Relaxed structures: I-42d MgGeP2(110) on P-3m1 Ho2O2Se(0001)

2 cells of MgGeP2(110) on 7 of Ho2O2Se(0001), with [1-1-1] along [1-100]; the film is strained by +2.9% and −1.7% in the plane and −0.2% along its normal. The learned potential PET-MAD placed the film on the substrate, for up to three pairs of terminations. DFT then relaxed up to 6 Å on each side of the interface, with the rest of the substrate held and the rest of the film rigid, and the same atoms of each slab alone.

The interface (18 Ge, 42 Ho, 18 Mg, 42 O, 36 P and 21 Se atoms), relaxed in r2SCAN+rVV10:
177
Lattice="0 6.5639 0 -13.2638 -3.282 0 0 0 51.2" pbc="T T F"
O -9.474 -1.094 6.849
O -5.684 -1.094 6.849
O -11.369 2.188 6.849
O -7.579 2.188 6.849
O -3.79 2.188 6.849
O 0 2.188 6.849
O -1.895 5.47 6.849
Ho -11.37 -2.189 7.424
Ho -9.476 1.093 7.424
Ho -5.686 1.093 7.424
Ho -1.896 1.093 7.424
Ho -7.581 4.375 7.424
Ho -3.791 4.375 7.424
Ho -0.001 4.375 7.424
Se -11.37 0.002 9.424
Se -7.58 0.002 9.424
Se -3.79 0.002 9.424
Se -0.001 0.002 9.424
Se -9.475 3.284 9.424
Se -5.685 3.284 9.424
Se -1.895 3.284 9.424
Ho -9.478 -1.096 11.424
Ho -5.689 -1.095 11.424
Ho -11.373 2.187 11.424
Ho -7.583 2.187 11.424
Ho -3.794 2.187 11.424
Ho -0.004 2.187 11.424
Ho -1.899 5.468 11.424
O -11.369 -2.188 12.005
O -9.474 1.094 12.005
O -5.684 1.094 12.005
O -1.895 1.094 12.005
O -7.579 4.376 12.005
O -3.79 4.376 12.005
O 0 4.376 12.005
O -9.474 -1.094 13.697
O -5.684 -1.094 13.697
O -11.369 2.188 13.697
O -7.579 2.188 13.697
O -3.79 2.188 13.697
O 0 2.188 13.697
O -1.895 5.47 13.697
Ho -11.369 -2.188 14.259
Ho -9.474 1.094 14.259
Ho -5.684 1.094 14.259
Ho -1.895 1.094 14.259
Ho -7.579 4.376 14.259
Ho -3.79 4.376 14.259
Ho 0 4.376 14.259
Se -11.369 0 16.223
Se -7.579 0 16.223
Se -3.79 0 16.223
Se 0 0 16.223
Se -9.474 3.282 16.223
Se -5.684 3.282 16.223
Se -1.895 3.282 16.223
Ho -9.474 -1.094 18.188
Ho -5.684 -1.094 18.188
Ho -11.369 2.188 18.188
Ho -7.579 2.188 18.188
Ho -3.79 2.188 18.188
Ho 0 2.188 18.188
Ho -1.895 5.47 18.188
O -11.369 -2.188 18.75
O -9.474 1.094 18.75
O -5.684 1.094 18.75
O -1.895 1.094 18.75
O -7.579 4.376 18.75
O -3.79 4.376 18.75
O 0 4.376 18.75
O -9.474 -1.094 20.441
O -5.684 -1.094 20.441
O -11.369 2.188 20.441
O -7.579 2.188 20.441
O -3.79 2.188 20.441
O 0 2.188 20.441
O -1.895 5.47 20.441
Ho -11.364 -2.191 21.006
Ho -9.47 1.099 21.005
Ho -5.698 1.089 21.003
Ho -1.893 1.095 21.005
Ho -7.579 4.385 21.006
Ho -3.786 4.367 20.993
Ho 0 4.379 20.999
Se -9.442 3.295 22.947
Se -3.81 -0.098 22.956
Se -7.593 0.045 22.965
Se -11.379 0.053 22.995
Se -5.665 3.271 22.972
Se -1.885 3.342 22.993
Se -0.019 6.536 22.959
Ho -3.816 2.037 24.834
Ho -11.321 2.34 24.843
Ho -13.261 -1.163 24.903
Ho -9.477 -1.057 24.946
Ho -5.721 -1.136 24.943
Ho -7.511 2.25 25.035
O -1.893 1.084 25.145
Ho -2.014 5.493 25.061
O -11.335 -2.143 25.325
O -7.616 4.479 25.288
O -5.701 0.973 25.403
O -9.489 1.297 25.691
O -3.701 4.127 25.764
O -0.05 4.449 25.771
P -12.729 1.741 27.33
Ge -0.344 0.799 27.551
Mg -10.047 1.262 27.615
P -6.337 3.056 27.616
P -2.802 0.671 27.654
Mg -3.817 3.357 27.671
P -9.362 -1.181 27.881
Ge -7.141 -1.567 28.296
P -6.02 -0.125 29.615
Mg -0.274 3.865 29.586
P -12.744 -1.843 29.654
Ge -3.623 -0.176 29.66
Ge -10.434 -1.961 29.788
P -2.848 4.194 29.829
Mg -7.091 2.155 29.858
P -9.651 2.413 29.862
P -2.966 0.85 31.642
P -9.588 -0.853 31.655
Ge -3.643 3.056 31.734
Mg -7.046 -1.088 31.782
Mg -0.43 0.527 31.788
Ge -10.341 1.335 31.796
P -12.678 1.48 31.858
P -6.011 3.17 31.892
P -9.346 2.329 33.668
P -2.714 3.969 33.668
Mg -10.34 -1.908 33.8
Mg -3.708 -0.267 33.8
Ge -6.998 2.199 33.781
Ge -0.366 3.84 33.781
P -12.893 -1.636 33.909
P -6.261 0.005 33.909
P -12.893 1.644 35.698
P -6.261 3.285 35.698
Ge -6.999 -1.086 35.824
Ge -0.367 0.555 35.824
Mg -10.339 1.379 35.806
Mg -3.707 3.02 35.806
P -9.348 -0.951 35.936
P -2.716 0.691 35.936
P -12.662 -1.774 37.721
P -6.03 -0.133 37.721
Ge -10.314 -1.904 37.835
Ge -3.682 -0.263 37.835
Mg -7.024 2.194 37.854
Mg -0.392 3.835 37.854
P -9.577 2.466 37.963
P -2.945 4.107 37.963
P -9.592 -0.831 39.781
P -2.961 0.81 39.781
Mg -7.016 -1.077 39.857
Mg -0.385 0.564 39.857
Ge -10.335 1.37 39.861
Ge -3.704 3.011 39.861
P -12.685 1.499 40.004
P -6.053 3.14 40.004
P -9.363 2.334 41.744
P -2.731 3.975 41.744
Ge -7.016 2.188 41.925
Ge -0.384 3.829 41.925
Mg -10.328 -1.908 42.01
Mg -3.696 -0.267 42.01
P -12.879 -1.645 42.066
P -6.247 -0.004 42.066
Ge -7.434 -1.32 43.514
Ge -0.802 0.321 43.514
Mg -10.511 1.118 43.628
Mg -3.879 2.759 43.628
P -13.076 1.554 43.944
P -6.444 3.195 43.944
P -9.476 -1.083 44.293
P -2.844 0.558 44.293

The strained slab of I-42d MgGeP2(110) alone (18 Ge, 18 Mg and 36 P atoms), relaxed in r2SCAN+rVV10:
72
Lattice="0 6.5639 0 -13.2638 -3.282 0 0 0 30.24" pbc="T T F"
P -12.993 1.514 6.635
P -6.362 3.155 6.635
P -9.39 -1.15 7.02
P -2.758 0.491 7.02
Mg -10.563 1.145 7.298
Mg -3.931 2.786 7.298
Ge -7.116 -1.518 7.44
Ge -0.483 0.123 7.44
P -12.667 -1.724 8.871
P -6.035 -0.084 8.871
Ge -10.309 -1.915 9.013
Ge -3.678 -0.274 9.013
Mg -7.032 2.254 8.955
Mg -0.4 3.895 8.955
P -9.574 2.454 9.193
P -2.941 4.095 9.193
P -9.578 -0.829 10.953
P -2.947 0.813 10.953
Mg -7.019 -1.054 11.058
Mg -0.388 0.588 11.058
Ge -10.317 1.368 11.102
Ge -3.685 3.01 11.102
P -12.671 1.509 11.166
P -6.038 3.149 11.166
P -9.346 2.345 12.979
P -2.714 3.986 12.979
Mg -10.34 -1.892 13.112
Mg -3.708 -0.251 13.112
Ge -6.997 2.215 13.092
Ge -0.365 3.856 13.092
P -12.892 -1.62 13.22
P -6.26 0.021 13.22
P -12.892 1.66 15.009
P -6.26 3.301 15.009
Ge -6.999 -1.07 15.135
Ge -0.367 0.571 15.135
Mg -10.339 1.395 15.118
Mg -3.707 3.036 15.118
P -9.348 -0.934 15.247
P -2.716 0.707 15.247
P -12.662 -1.758 17.032
P -6.03 -0.117 17.032
Ge -10.313 -1.888 17.146
Ge -3.681 -0.247 17.146
Mg -7.024 2.211 17.165
Mg -0.392 3.852 17.165
P -9.576 2.482 17.274
P -2.944 4.123 17.274
P -9.592 -0.815 19.092
P -2.96 0.826 19.092
Mg -7.016 -1.061 19.168
Mg -0.384 0.58 19.168
Ge -10.335 1.386 19.172
Ge -3.703 3.027 19.172
P -12.685 1.515 19.315
P -6.053 3.156 19.315
P -9.363 2.35 21.055
P -2.731 3.991 21.055
Ge -7.015 2.204 21.236
Ge -0.383 3.845 21.236
Mg -10.328 -1.892 21.321
Mg -3.696 -0.251 21.321
P -12.878 -1.629 21.377
P -6.247 0.013 21.377
Ge -7.434 -1.304 22.825
Ge -0.802 0.337 22.825
Mg -10.511 1.134 22.939
Mg -3.879 2.775 22.939
P -13.075 1.57 23.255
P -6.443 3.211 23.255
P -9.475 -1.067 23.604
P -2.843 0.574 23.604
